Relaxed point defects in HfSe2I2 (C2/m)

Each is one defect in a periodic cell, named by the atoms that it adds and removes. Nearby atoms may have rearranged, and its site needn't be the most stable one. Unless it was free, the lattice is the bulk crystal's, which may come from another functional.

Hf in place of one Se atom (Hf11I20Se19, charge -1, atomic moments summing to 0.7 μB), loosely relaxed in r2SCAN+rVV10:
50
Lattice="-9.9902 0 6.8477 -8.1421 6.3412 -7.1162 -8.1421 -6.3412 -7.1162" pbc="T T T"
Se -18.64 0.004 -9.345
Se -11.955 -0.001 -9.263
Hf -23.638 -0.002 -8.93
I -13.027 -3.812 -8.681
I -13.02 3.82 -8.671
Se -21.367 -0.011 -8.035
Se -13.779 0.005 -7.8
Hf -19.097 -1.65 -7.373
Hf -19.091 1.648 -7.374
Hf -8.393 -4.661 -7.299
Hf -8.401 4.665 -7.298
Hf -11.803 -1.707 -7.103
Hf -11.796 1.707 -7.104
Se -24.755 -0.003 -6.497
Se -9.818 -0.004 -6.422
Se -17.146 -0.006 -6.239
I -6.962 -2.656 -5.553
I -6.965 2.655 -5.559
I -17.834 -3.621 -5.511
I -17.836 3.615 -5.503
I -14.142 -2.56 -5.362
I -14.136 2.564 -5.363
I -10.493 -3.607 -5.347
I -10.494 3.613 -5.348
Se -19.247 0 -5.247
Se -11.646 0.002 -4.963
Se -14.493 -0.006 -2.359
I -19.502 -2.587 -2.086
I -19.497 2.589 -2.087
I -15.799 3.539 -2.05
I -15.799 -3.54 -2.047
Se -7.325 0 -2
I -12.087 -2.525 -1.795
I -12.091 2.52 -1.793
I -8.416 -3.671 -1.689
I -8.429 3.662 -1.682
Se -16.489 0 -1.135
Se -9.19 0.001 -0.59
Se -2.18 0.006 -0.151
Hf -14.491 -1.563 -0.142
Hf -14.491 1.563 -0.145
Hf -7.282 -1.741 0.126
Hf -7.276 1.738 0.13
Se -12.563 -0.001 0.876
Se -5.398 -0.006 1.043
I -13.335 -3.711 1.479
I -13.332 3.704 1.487
Se -14.591 0.004 2.052
Se -7.356 0.003 2.447
Se -9.919 0.001 4.51

Hf in place of one Se atom (Hf11I20Se19, charge -3, atomic moments summing to 0.7 μB), loosely relaxed in r2SCAN+rVV10:
50
Lattice="-9.9902 0 6.8477 -8.1421 6.3412 -7.1162 -8.1421 -6.3412 -7.1162" pbc="T T T"
Se -14.928 0.068 -12.684
Se -18.454 -0.026 -9.923
Se -11.741 0.018 -9.373
I -12.999 3.817 -8.814
Se -13.748 -0.047 -8.168
Se -20.965 0.024 -7.987
Hf -19.051 -1.567 -7.486
Hf -19.036 1.67 -7.49
Hf -11.775 -1.713 -7.243
Hf -11.913 1.683 -7.216
Se -17.045 0.045 -6.721
Se -9.911 0.099 -6.353
I -17.753 -3.553 -5.652
I -14.426 2.446 -5.684
I -14.175 -2.626 -5.609
I -17.85 3.612 -5.621
I -10.451 -3.491 -5.426
I -6.896 -2.504 -5.428
I -7.335 2.824 -5.373
Se -18.834 0.027 -5.235
Se -11.89 -0.059 -5.102
I -11.118 3.474 -5.091
Hf -8.901 5.157 -4.588
Se -14.326 0.001 -2.3
Se -7.223 0.019 -2.228
I -19.355 -2.552 -2.013
I -8.456 -3.642 -1.941
I -12.09 -2.636 -1.946
I -19.424 2.771 -1.894
I -8.394 3.718 -1.883
I -11.92 2.558 -1.818
I -15.421 3.725 -1.839
I -15.617 -3.662 -1.749
I -4.77 2.497 -1.73
Se -9.532 -0.01 -0.906
Se -16.224 0.138 -0.948
Hf -17.776 4.863 -0.738
Hf -18.119 -4.604 -0.312
Hf -7.456 -1.654 -0.156
Hf -7.36 1.593 -0.138
Hf -14.301 -1.613 -0.043
Hf -14.06 1.556 -0.039
Se -1.817 -0.178 0.358
Se -12.028 -0.081 0.543
Se -5.445 -0.074 0.81
I -13.223 -3.729 1.535
I -13.277 3.749 1.566
Se -14.6 0.099 2.004
Se -7.436 -0.004 2.064
Se -9.729 0.264 4.593

Hf in place of one I atom (Hf11I19Se20, charge +1), loosely relaxed in r2SCAN+rVV10:
50
Lattice="-9.9902 0 6.8477 -8.1421 6.3412 -7.1162 -8.1421 -6.3412 -7.1162" pbc="T T T"
Se -16.357 -0.018 -12.196
Se -19.101 -0.062 -9.6
Se -11.851 -0.056 -9.29
I -13.086 -3.773 -8.864
I -12.989 3.8 -8.723
Se -20.938 0.073 -8.142
Se -13.773 -0.027 -7.949
Hf -18.821 1.629 -7.53
Hf -19.038 -1.713 -7.38
Hf -11.861 -1.805 -7.175
Hf -11.767 1.577 -7.118
Se -24.42 -0.053 -6.685
Se -17.005 -0.086 -6.593
Se -9.868 -0.114 -6.306
I -17.911 3.599 -5.659
I -17.807 -3.618 -5.599
I -21.376 -2.441 -5.638
I -14.238 2.614 -5.58
I -10.377 -3.724 -5.485
I -14.177 -2.753 -5.52
I -10.567 3.677 -5.509
Se -18.958 0.093 -5.296
I -6.853 2.712 -5.29
Se -11.822 -0.112 -5.003
Hf -5.626 -1.516 -4.128
Se -7.131 -0.151 -2.515
Se -14.683 -0.039 -2.16
I -8.392 -3.802 -2.001
I -19.48 -2.655 -2.026
I -19.381 2.429 -1.987
I -12.208 2.699 -1.977
I -12.115 -2.726 -1.884
I -15.787 3.601 -1.906
I -8.544 3.724 -1.941
I -15.916 -3.547 -1.611
Se -2.006 -0.175 -0.971
Se -9.506 -0.019 -0.945
Hf -18.278 -4.806 -0.447
Se -16.291 -0.009 -0.43
Hf -18.151 4.492 -0.323
Hf -7.51 -1.676 -0.203
Hf -7.474 1.668 -0.237
Hf -14.33 1.758 -0.082
Hf -13.98 -1.428 0.007
Se -12.062 0.159 0.437
Se -5.561 -0.008 0.639
I -13.976 -3.69 1.806
Se -7.469 -0.013 1.975
Se -14.113 0.327 2.368
Se -10.032 -0.148 4.584

Hf in place of one I atom (Hf11I19Se20, charge +3), loosely relaxed in r2SCAN+rVV10:
50
Lattice="-9.9902 0 6.8477 -8.1421 6.3412 -7.1162 -8.1421 -6.3412 -7.1162" pbc="T T T"
Se -16.594 -0.126 -12.09
Se -11.967 0.018 -9.453
Se -19.059 -0.101 -9.333
I -16.557 2.367 -8.733
Se -13.899 0.041 -8.116
Se -21.005 0.041 -8.04
Hf -12.054 -1.632 -7.311
Hf -11.925 1.731 -7.267
Hf -19.112 -1.756 -7.163
Hf -18.965 1.62 -7.241
Hf -8.266 -4.872 -7.147
Hf -8.279 4.461 -7.091
Se -10.031 -0.012 -6.519
Se -24.516 -0.096 -6.366
Se -17.176 -0.082 -6.247
I -14.068 -2.735 -5.497
I -14.214 2.617 -5.531
I -10.648 3.605 -5.481
I -17.905 3.722 -5.549
I -17.802 -3.715 -5.429
I -7.007 2.501 -5.378
Se -11.922 -0.053 -5.126
I -8.293 -2.788 -5.017
Se -19.185 0.014 -5.043
Se -14.441 0.197 -2.563
I -11.798 -2.893 -2.325
Se -7.431 -0.027 -2.237
I -19.474 2.539 -2.031
I -5 -2.571 -1.873
I -12.213 2.716 -1.862
I -15.863 3.683 -1.877
I -19.611 -2.804 -1.822
I -5.007 2.543 -1.783
I -8.58 3.732 -1.712
I -15.848 -3.671 -1.553
Hf -13.601 -1.39 -0.895
Se -9.329 -0.039 -0.863
Se -16.393 -0.246 -0.783
Se -2.077 -0.143 -0.831
Hf -14.583 1.764 -0.195
Hf -7.354 -1.729 -0.093
Hf -7.368 1.68 -0.086
Se -12.368 0.269 0.561
Se -5.397 -0.036 0.682
Hf -15.814 -2.061 0.913
I -13.43 -3.534 1.42
I -13.384 3.699 1.557
Se -14.348 -0.051 1.942
Se -7.293 -0.024 2.056
Se -10.108 -0.12 4.704

Hf in place of one I atom (Hf11I19Se20, charge +5), relaxed in r2SCAN+rVV10:
50
Lattice="-9.9902 0 6.8477 -8.1421 6.3412 -7.1162 -8.1421 -6.3412 -7.1162" pbc="T T T"
Se -16.258 -0.043 -12.322
Se -18.978 0.023 -9.488
Se -11.972 0.069 -9.374
I -16.287 2.5 -8.845
I -12.749 3.952 -8.596
Se -20.901 0.075 -8.129
Se -13.798 0.032 -7.893
Hf -19.021 -1.738 -7.321
Hf -11.898 -1.667 -7.3
Hf -18.845 1.616 -7.34
Hf -11.729 1.641 -7.121
Se -24.351 -0.104 -6.859
Se -9.799 0.002 -6.586
Se -17.032 -0.118 -6.402
I -17.802 -3.741 -5.57
I -6.846 2.706 -5.555
I -17.798 3.667 -5.563
I -10.479 3.674 -5.513
I -13.941 -2.715 -5.41
I -14.088 2.583 -5.424
I -8.509 -2.831 -5.325
Se -19.044 0.044 -5.187
Se -11.58 -0.21 -5.061
Se -5.52 -0.296 -4.783
Hf -6.385 -2.439 -3.598
Se -7.32 -0.129 -2.468
Se -14.46 0.02 -2.443
I -15.766 3.788 -2.196
I -19.413 2.508 -2.119
I -15.839 -3.646 -1.993
I -19.57 -2.723 -2.027
I -12.028 2.456 -1.844
I -8.496 3.678 -1.826
I -4.952 2.564 -1.748
I -12.11 -2.503 -1.526
Se -16.437 0.143 -1.174
Se -9.09 -0.119 -0.898
Se -2.023 -0.05 -0.884
Hf -18.113 -4.817 -0.582
Hf -14.534 1.953 -0.49
Hf -18.19 4.525 -0.458
Hf -14.644 -1.606 -0.346
Hf -7.292 1.804 -0.009
Hf -7.191 -1.702 0.082
Se -5.359 0.092 0.748
Se -13.283 -0.004 1.222
I -13.296 3.785 1.371
I -14.364 -3.734 1.76
Se -7.238 0.052 2.139
Se -10.214 -0.126 4.45

Hf in place of one I atom (Hf11I19Se20, charge -1), loosely relaxed in r2SCAN+rVV10:
50
Lattice="-9.9902 0 6.8477 -8.1421 6.3412 -7.1162 -8.1421 -6.3412 -7.1162" pbc="T T T"
Se -15.965 0 -11.962
Se -18.917 0.043 -9.428
Se -11.653 0.091 -9.197
I -12.977 -3.66 -8.773
I -12.929 3.77 -8.793
Se -20.856 0.05 -8.109
Se -13.658 0.102 -8.001
Hf -18.949 -1.699 -7.285
Hf -18.899 1.74 -7.255
Hf -11.711 -1.554 -7.064
Hf -11.63 1.759 -7.053
Se -24.076 -0.037 -6.523
Se -16.973 -0.003 -6.476
Se -9.391 0.156 -6.475
I -21.348 -2.525 -5.672
I -21.262 2.575 -5.611
I -17.738 -3.729 -5.55
I -17.705 3.772 -5.533
I -10.128 -3.486 -5.447
I -14.048 -2.627 -5.431
I -6.719 2.64 -5.37
I -14.076 2.668 -5.449
I -10.395 3.774 -5.376
Se -6.414 -2.719 -5.33
Se -18.89 0.006 -5.132
Se -11.871 0.026 -5.011
I -19.539 -2.778 -2.27
Se -14.372 -0.063 -2.259
Se -7.159 0.019 -2.202
I -15.885 -3.543 -1.991
I -19.35 2.761 -1.975
I -15.684 3.793 -1.991
I -8.395 -3.681 -1.802
I -12.014 2.48 -1.785
I -8.427 3.734 -1.806
I -12.029 -2.492 -1.739
Se -16.62 0.173 -1.145
Se -9.095 0.019 -0.886
Se -1.923 -0.006 -0.804
Hf -14.513 1.762 -0.285
Hf -17.96 -4.843 -0.245
Hf -17.937 -1.82 -0.197
Hf -18.013 4.815 -0.236
Hf -14.465 -1.739 -0.127
Hf -7.154 -1.681 -0.053
Hf -7.176 1.739 -0.057
Se -5.223 0.037 0.782
Se -13.673 0.076 1.429
Se -7.161 0.046 2.097
Se -10.032 -0.028 4.642

Hf in place of one I atom (Hf11I19Se20, charge +2, atomic moments summing to 0.6 μB), loosely relaxed in r2SCAN+rVV10:
50
Lattice="-9.9902 0 6.8477 -8.1421 6.3412 -7.1162 -8.1421 -6.3412 -7.1162" pbc="T T T"
Se -16.549 -0.15 -12.087
Se -11.984 0.015 -9.434
Se -19.071 -0.083 -9.328
I -16.572 2.358 -8.721
Se -13.905 0.029 -8.082
Se -21.022 0.054 -8.043
Hf -12.046 -1.64 -7.298
Hf -19.119 -1.742 -7.164
Hf -19 1.638 -7.235
Hf -11.941 1.727 -7.238
Hf -8.231 -4.88 -7.15
Hf -8.263 4.447 -7.092
Se -10.035 -0.016 -6.511
Se -24.488 -0.121 -6.39
Se -17.195 -0.05 -6.24
I -17.934 3.737 -5.558
I -14.054 -2.76 -5.502
I -14.24 2.628 -5.514
I -10.634 3.593 -5.468
I -17.769 -3.663 -5.438
I -7.016 2.475 -5.404
Se -11.917 -0.063 -5.1
I -8.332 -2.829 -5.01
Se -19.207 0.025 -5.04
Se -14.267 0.178 -2.543
I -11.822 -2.896 -2.299
Se -7.385 -0.05 -2.261
I -19.491 2.524 -2.017
I -12.22 2.791 -1.883
I -15.86 3.629 -1.87
I -19.625 -2.812 -1.827
I -4.994 -2.6 -1.839
I -5.007 2.555 -1.787
I -8.563 3.77 -1.722
I -15.893 -3.692 -1.572
Se -16.357 -0.244 -0.906
Se -9.354 -0.002 -0.942
Hf -13.513 -1.352 -0.751
Se -2.071 -0.147 -0.805
Hf -14.519 1.697 -0.167
Hf -7.383 -1.72 -0.114
Hf -7.382 1.678 -0.125
Se -12.159 0.301 0.475
Se -5.419 -0.041 0.68
Hf -15.881 -1.942 0.912
I -13.513 -3.537 1.426
I -13.374 3.694 1.564
Se -14.528 -0.093 1.975
Se -7.336 -0.012 2.025
Se -10.122 -0.148 4.705

Hf in place of one I atom (Hf11I19Se20, charge +4, atomic moments summing to 0.7 μB), relaxed in r2SCAN+rVV10:
50
Lattice="-9.9902 0 6.8477 -8.1421 6.3412 -7.1162 -8.1421 -6.3412 -7.1162" pbc="T T T"
Se -16.237 -0.044 -12.321
Se -18.982 0.008 -9.506
Se -11.997 0.072 -9.39
I -16.314 2.52 -8.857
I -12.799 3.963 -8.589
Se -20.897 0.071 -8.138
Se -13.828 0.024 -7.916
Hf -18.831 1.613 -7.367
Hf -19.028 -1.744 -7.328
Hf -11.917 -1.667 -7.32
Hf -11.776 1.647 -7.133
Se -24.337 -0.142 -6.867
Se -9.837 0.019 -6.595
Se -17.029 -0.122 -6.422
I -17.797 -3.708 -5.566
I -6.859 2.677 -5.535
I -17.827 3.632 -5.547
I -10.494 3.673 -5.522
I -13.946 -2.738 -5.445
I -14.123 2.57 -5.419
I -8.518 -2.818 -5.345
Se -19.036 0.044 -5.203
Se -11.62 -0.212 -5.076
Se -5.325 -0.274 -4.608
Hf -6.374 -2.285 -3.657
Se -7.457 -0.076 -2.458
Se -14.54 -0.017 -2.416
I -15.79 3.732 -2.179
I -19.447 2.515 -2.117
I -19.582 -2.725 -2.035
I -15.823 -3.6 -1.944
I -12.061 2.515 -1.9
I -4.962 2.546 -1.754
I -8.508 3.672 -1.834
I -12.093 -2.578 -1.597
Se -16.414 0.086 -1.007
Se -2 -0.039 -0.89
Se -9.172 -0.125 -0.797
Hf -18.068 -4.814 -0.58
Hf -18.186 4.516 -0.454
Hf -14.51 1.905 -0.432
Hf -14.514 -1.563 -0.203
Hf -7.322 1.756 -0.047
Hf -7.242 -1.711 0.085
Se -5.389 0.062 0.744
Se -12.919 0.103 0.911
I -13.3 3.797 1.383
I -14.365 -3.774 1.765
Se -7.254 0.049 2.153
Se -10.186 -0.123 4.451

Se in place of one Hf atom (Hf9I20Se21, charge +2), loosely relaxed in r2SCAN+rVV10:
50
Lattice="-9.9902 0 6.8477 -8.1421 6.3412 -7.1162 -8.1421 -6.3412 -7.1162" pbc="T T T"
Se -15.803 0.118 -12.564
Se -18.984 -0.018 -9.424
Se -11.993 0.067 -9.31
I -13.024 -3.733 -8.83
Se -20.932 -0.034 -8.14
Se -13.865 0.06 -7.906
Hf -19.014 -1.731 -7.278
Hf -19.015 1.674 -7.256
Se -24.16 -0.458 -7.188
Hf -11.875 1.77 -7.159
Hf -11.922 -1.625 -7.138
Se -8.311 -3.923 -6.959
Se -17.069 -0.025 -6.441
Se -9.955 0.061 -6.331
I -21.47 2.476 -5.606
I -17.836 3.727 -5.555
I -10.5 3.86 -5.556
I -17.834 -3.726 -5.494
I -14.156 2.685 -5.494
I -10.624 -3.728 -5.449
I -14.166 -2.65 -5.417
I -6.923 2.487 -5.383
I -6.832 -2.386 -5.18
Se -19 -0.034 -5.121
Se -11.868 0.065 -4.989
Se -14.476 -0.112 -2.294
Se -7.345 0.027 -2.22
I -19.492 2.514 -2.057
I -15.769 3.308 -2.09
I -19.537 -2.305 -2.014
I -12.191 -2.707 -1.858
I -8.529 -3.709 -1.806
I -15.905 -3.645 -1.801
I -12.08 2.566 -1.844
I -8.487 3.741 -1.798
I -4.873 -2.504 -1.744
Se -1.455 0.19 -1.044
Se -16.38 -0.065 -0.943
Se -9.255 0.02 -0.869
Hf -18.116 4.298 -0.367
Hf -14.421 1.63 -0.17
Hf -14.446 -1.753 -0.117
Hf -7.303 -1.686 -0.087
Hf -7.307 1.724 -0.072
Se -12.481 -0.063 0.643
Se -5.355 0.017 0.721
I -13.366 3.811 1.463
Se -14.372 0.01 2.031
Se -7.257 0.021 2.077
Se -9.53 -0.366 4.728

Se in place of one Hf atom (Hf9I20Se21, charge -2), loosely relaxed in r2SCAN+rVV10:
50
Lattice="-9.9902 0 6.8477 -8.1421 6.3412 -7.1162 -8.1421 -6.3412 -7.1162" pbc="T T T"
Se -15.849 0.147 -12.403
Se -19.027 0.004 -9.429
Se -11.891 0.037 -9.176
I -13.089 -3.649 -8.833
Se -20.975 0.004 -8.12
Se -13.828 0.116 -7.868
Hf -19.043 -1.716 -7.296
Hf -19.016 1.691 -7.278
Hf -11.782 1.751 -7.084
Hf -11.929 -1.674 -6.989
Se -8.441 -4.481 -6.873
Se -23.986 -0.507 -6.803
Se -17.08 -0.017 -6.49
Se -9.977 -0.021 -6.122
I -17.861 -3.742 -5.568
I -21.37 2.562 -5.572
I -17.695 3.644 -5.582
I -10.419 3.889 -5.559
I -14.483 -2.453 -5.544
I -6.92 2.441 -5.517
I -14.095 2.79 -5.455
I -6.84 -2.471 -5.337
I -11.14 -3.605 -5.139
Se -18.994 -0.033 -5.14
Se -11.963 0.135 -4.888
Se -14.383 -0.056 -2.392
Se -7.309 0.051 -2.25
I -15.696 3.502 -2.091
I -15.471 -3.72 -1.999
I -19.508 -2.395 -1.851
I -19.359 2.362 -1.902
I -12.094 2.61 -1.878
I -8.549 3.735 -1.862
I -8.424 -3.721 -1.827
I -11.967 -2.558 -1.745
I -4.767 -2.484 -1.734
Se -16.351 -0.118 -1.123
Se -1.639 0.218 -0.966
Se -9.226 0.02 -0.906
Hf -17.964 4.619 -0.488
Hf -14.471 -1.814 -0.241
Hf -14.46 1.599 -0.238
Hf -7.238 -1.651 -0.118
Hf -7.32 1.766 -0.084
Se -12.501 -0.053 0.605
Se -5.363 0.111 0.72
I -13.249 3.645 1.48
Se -14.44 -0.046 1.916
Se -7.284 0.034 2.06
Se -10.131 -0.566 4.279

Se in place of one Hf atom (Hf9I20Se21, charge -4), loosely relaxed in r2SCAN+rVV10:
50
Lattice="-9.9902 0 6.8477 -8.1421 6.3412 -7.1162 -8.1421 -6.3412 -7.1162" pbc="T T T"
Se -16.328 -0.229 -11.939
Se -18.929 -0.002 -9.452
Se -11.955 0.001 -9.193
I -12.998 -3.624 -8.863
I -13.036 3.642 -8.841
Se -20.881 0.02 -8.146
Se -13.844 0.08 -7.785
Hf -18.957 -1.698 -7.281
Hf -18.945 1.723 -7.312
Hf -8.346 4.977 -7.189
Hf -11.795 -1.672 -7.085
Hf -11.795 1.691 -7.055
Se -24.42 -0.108 -6.47
Se -16.989 0.02 -6.492
Se -9.888 -0.018 -6.242
I -17.742 3.718 -5.556
I -17.766 -3.686 -5.533
I -10.576 -3.651 -5.505
I -6.857 2.518 -5.476
I -14.186 -2.603 -5.438
I -6.808 -2.467 -5.407
I -14.159 2.674 -5.41
I -10.532 3.662 -5.389
Se -18.924 0.027 -5.167
Se -11.807 0.04 -4.883
Se -14.401 0.018 -2.413
Se -7.185 0.023 -2.182
I -19.42 -1.984 -2.108
I -15.611 -3.691 -1.947
I -12.009 -2.603 -1.864
I -19.396 2.525 -1.87
I -12.046 2.638 -1.858
I -15.675 3.712 -1.889
I -8.439 -3.65 -1.806
I -8.446 3.676 -1.766
Se -18.983 -5.282 -1.167
Se -16.372 -0.002 -1.141
Se -2.786 -0.305 -1.024
Se -9.126 0.031 -0.871
Hf -14.516 -1.73 -0.256
Hf -14.479 1.686 -0.238
Hf -7.155 -1.648 -0.019
Hf -7.135 1.695 -0.014
Se -12.481 0.006 0.552
Se -5.093 -0.001 0.719
I -13.212 -3.75 1.467
I -13.245 3.773 1.454
Se -14.422 -0.022 1.876
Se -7.221 0.024 2.082
Se -9.931 -0.278 4.264

Se in place of one Hf atom (Hf9I20Se21, charge +1, atomic moments summing to 0.7 μB), loosely relaxed in r2SCAN+rVV10:
50
Lattice="-9.9902 0 6.8477 -8.1421 6.3412 -7.1162 -8.1421 -6.3412 -7.1162" pbc="T T T"
Se -15.854 0.205 -12.466
Se -19.012 -0.033 -9.418
Se -11.989 0.105 -9.281
I -13.066 -3.695 -8.844
Se -20.961 -0.056 -8.126
Se -13.848 0.114 -7.861
Hf -19.023 -1.749 -7.28
Hf -19.03 1.657 -7.259
Hf -11.909 -1.605 -7.151
Hf -11.809 1.797 -7.13
Se -8.346 -4.042 -6.96
Se -24.016 -0.461 -6.811
Se -17.081 -0.036 -6.447
Se -9.931 0.037 -6.319
I -21.442 2.506 -5.585
I -17.804 3.683 -5.57
I -10.446 3.922 -5.579
I -10.645 -3.765 -5.472
I -17.822 -3.722 -5.492
I -6.935 2.472 -5.471
I -14.111 2.723 -5.462
I -14.182 -2.626 -5.435
I -6.827 -2.386 -5.162
Se -19.014 -0.044 -5.128
Se -11.844 0.067 -4.973
Se -14.489 -0.147 -2.332
Se -7.343 0.025 -2.21
I -19.573 -2.298 -2.064
I -15.709 3.44 -2.06
I -19.413 2.502 -1.998
I -12.209 -2.739 -1.866
I -12.071 2.547 -1.857
I -8.524 -3.712 -1.796
I -8.5 3.734 -1.811
I -15.934 -3.818 -1.727
I -4.848 -2.494 -1.723
Se -1.509 0.278 -1.09
Se -16.408 -0.104 -0.995
Se -9.249 0.013 -0.852
Hf -18.011 4.54 -0.429
Hf -14.46 1.605 -0.217
Hf -14.487 -1.777 -0.131
Hf -7.284 -1.685 -0.079
Hf -7.311 1.732 -0.068
Se -12.499 -0.084 0.594
Se -5.354 0.034 0.723
I -13.299 3.693 1.47
Se -14.387 -0.006 1.981
Se -7.255 0.03 2.085
Se -9.785 -0.439 4.432

Se in place of one Hf atom (Hf9I20Se21, charge -1, atomic moments summing to 0.7 μB), loosely relaxed in r2SCAN+rVV10:
50
Lattice="-9.9902 0 6.8477 -8.1421 6.3412 -7.1162 -8.1421 -6.3412 -7.1162" pbc="T T T"
Se -15.963 0.153 -12.299
Se -19.014 -0.013 -9.426
Se -11.902 0.041 -9.215
I -13.055 -3.688 -8.85
I -12.919 3.834 -8.842
Se -20.961 0.003 -8.122
Se -13.812 0.093 -7.865
Hf -19.034 -1.724 -7.288
Hf -19.009 1.69 -7.282
Hf -11.895 -1.663 -7.072
Hf -11.777 1.749 -7.096
Se -8.441 -4.407 -6.834
Se -24.106 -0.412 -6.74
Se -17.073 -0.024 -6.47
Se -9.947 -0.016 -6.186
I -17.815 -3.728 -5.561
I -17.73 3.67 -5.581
I -14.324 -2.561 -5.479
I -6.913 2.469 -5.491
I -14.106 2.739 -5.475
I -10.447 3.857 -5.529
I -6.834 -2.442 -5.307
I -10.911 -3.691 -5.24
Se -19.002 -0.021 -5.143
Se -11.913 0.074 -4.918
Se -14.417 -0.04 -2.403
Se -7.298 0.032 -2.242
I -15.619 -3.694 -1.982
I -15.705 3.585 -2.042
I -19.483 -2.4 -1.897
I -19.355 2.379 -1.919
I -12.084 2.613 -1.897
I -8.436 -3.729 -1.824
I -12.028 -2.615 -1.842
I -8.514 3.733 -1.839
Se -16.367 -0.065 -1.108
Se -9.221 0.012 -0.906
Se -1.7 0.214 -0.92
Hf -18.028 4.616 -0.438
Hf -14.483 -1.789 -0.259
Hf -14.456 1.634 -0.248
Hf -7.246 -1.674 -0.11
Hf -7.297 1.739 -0.089
Se -12.499 -0.05 0.556
Se -5.349 0.06 0.725
I -13.245 -3.773 1.512
I -13.26 3.682 1.484
Se -14.414 -0.032 1.898
Se -7.274 0.027 2.059
Se -10.174 -0.511 4.343

Se in place of one Hf atom (Hf9I20Se21, charge -3, atomic moments summing to 0.6 μB), loosely relaxed in r2SCAN+rVV10:
50
Lattice="-9.9902 0 6.8477 -8.1421 6.3412 -7.1162 -8.1421 -6.3412 -7.1162" pbc="T T T"
Se -16.259 -0.141 -12.053
Se -18.937 0.016 -9.43
Se -11.96 -0.028 -9.158
I -12.988 -3.64 -8.861
I -13.025 3.628 -8.839
Se -20.882 0.037 -8.126
Se -13.845 0.068 -7.741
Hf -18.959 -1.684 -7.269
Hf -18.944 1.736 -7.292
Hf -11.793 -1.694 -7.064
Hf -11.8 1.68 -7.032
Se -24.422 -0.068 -6.527
Se -16.989 0.029 -6.481
Se -9.892 -0.041 -6.228
I -17.767 -3.672 -5.526
I -10.55 -3.717 -5.51
I -6.887 2.543 -5.481
I -17.731 3.717 -5.55
I -14.18 -2.62 -5.422
I -6.817 -2.452 -5.377
I -14.141 2.69 -5.38
I -10.505 3.671 -5.388
Se -18.922 0.034 -5.155
Se -11.806 0.03 -4.862
Se -14.395 0.015 -2.395
Se -7.175 0.02 -2.178
I -19.411 -1.976 -2.094
I -15.624 -3.753 -1.886
I -19.393 2.484 -1.9
I -12.062 2.66 -1.852
I -15.703 3.728 -1.918
I -8.447 -3.662 -1.814
I -12.031 -2.611 -1.85
I -8.447 3.707 -1.768
Se -19.004 -5.268 -1.288
Se -16.363 -0.015 -1.12
Se -2.745 -0.355 -1.034
Se -9.118 0.039 -0.871
Hf -18.383 4.941 -0.496
Hf -14.509 -1.729 -0.224
Hf -14.483 1.703 -0.236
Hf -7.165 -1.665 -0.023
Hf -7.142 1.705 -0.021
Se -12.489 0.031 0.555
Se -5.141 -0.009 0.75
I -13.205 -3.736 1.499
I -13.256 3.79 1.475
Se -14.424 -0.006 1.884
Se -7.211 0.028 2.087
Se -9.912 -0.291 4.186

Se in place of one I atom (Hf10I19Se21, charge +1, atomic moments summing to 1.3 μB), loosely relaxed in r2SCAN+rVV10:
50
Lattice="-9.9902 0 6.8477 -8.1421 6.3412 -7.1162 -8.1421 -6.3412 -7.1162" pbc="T T T"
Se -16.206 0.071 -12.146
Se -19.061 -0.023 -9.423
Se -11.757 0.01 -9.316
I -12.961 -3.746 -8.867
I -13.004 3.729 -8.904
Se -20.982 -0.025 -8.093
Se -13.682 0.003 -7.989
Hf -19.034 -1.739 -7.277
Hf -19.045 1.703 -7.294
Hf -11.735 -1.706 -7.177
Hf -11.743 1.727 -7.18
Se -24.292 0.001 -6.621
Se -17.099 -0.011 -6.472
Se -9.787 0.008 -6.368
I -17.775 -3.76 -5.589
Se -6.8 -2.635 -5.636
I -17.808 3.729 -5.588
I -14.122 -2.616 -5.539
I -14.143 2.603 -5.522
I -10.525 3.766 -5.468
I -10.437 -3.646 -5.437
I -6.914 2.652 -5.36
Se -19.024 -0.012 -5.146
Se -11.708 0.016 -5.039
Se -14.628 -0.002 -2.287
Se -7.249 -0.014 -2.265
I -15.717 -3.739 -2.019
I -19.326 -2.56 -1.992
I -19.362 2.626 -1.994
I -15.743 3.71 -1.923
I -8.498 -3.745 -1.843
I -12.138 -2.607 -1.846
I -12.131 2.544 -1.83
I -8.493 3.731 -1.814
Se -16.553 0 -0.979
Se -9.178 -0.002 -0.946
Se -1.874 0.066 -0.757
Hf -18.116 4.6 -0.275
Hf -18.005 -4.448 -0.236
Hf -14.619 -1.805 -0.163
Hf -14.554 1.697 -0.171
Hf -7.252 -1.738 -0.134
Hf -7.233 1.71 -0.123
Se -12.661 -0.069 0.658
Se -5.3 -0.022 0.686
I -13.342 -3.8 1.514
I -13.27 3.711 1.501
Se -14.612 -0.031 1.94
Se -7.227 -0.021 2.006
Se -9.97 0.021 4.763
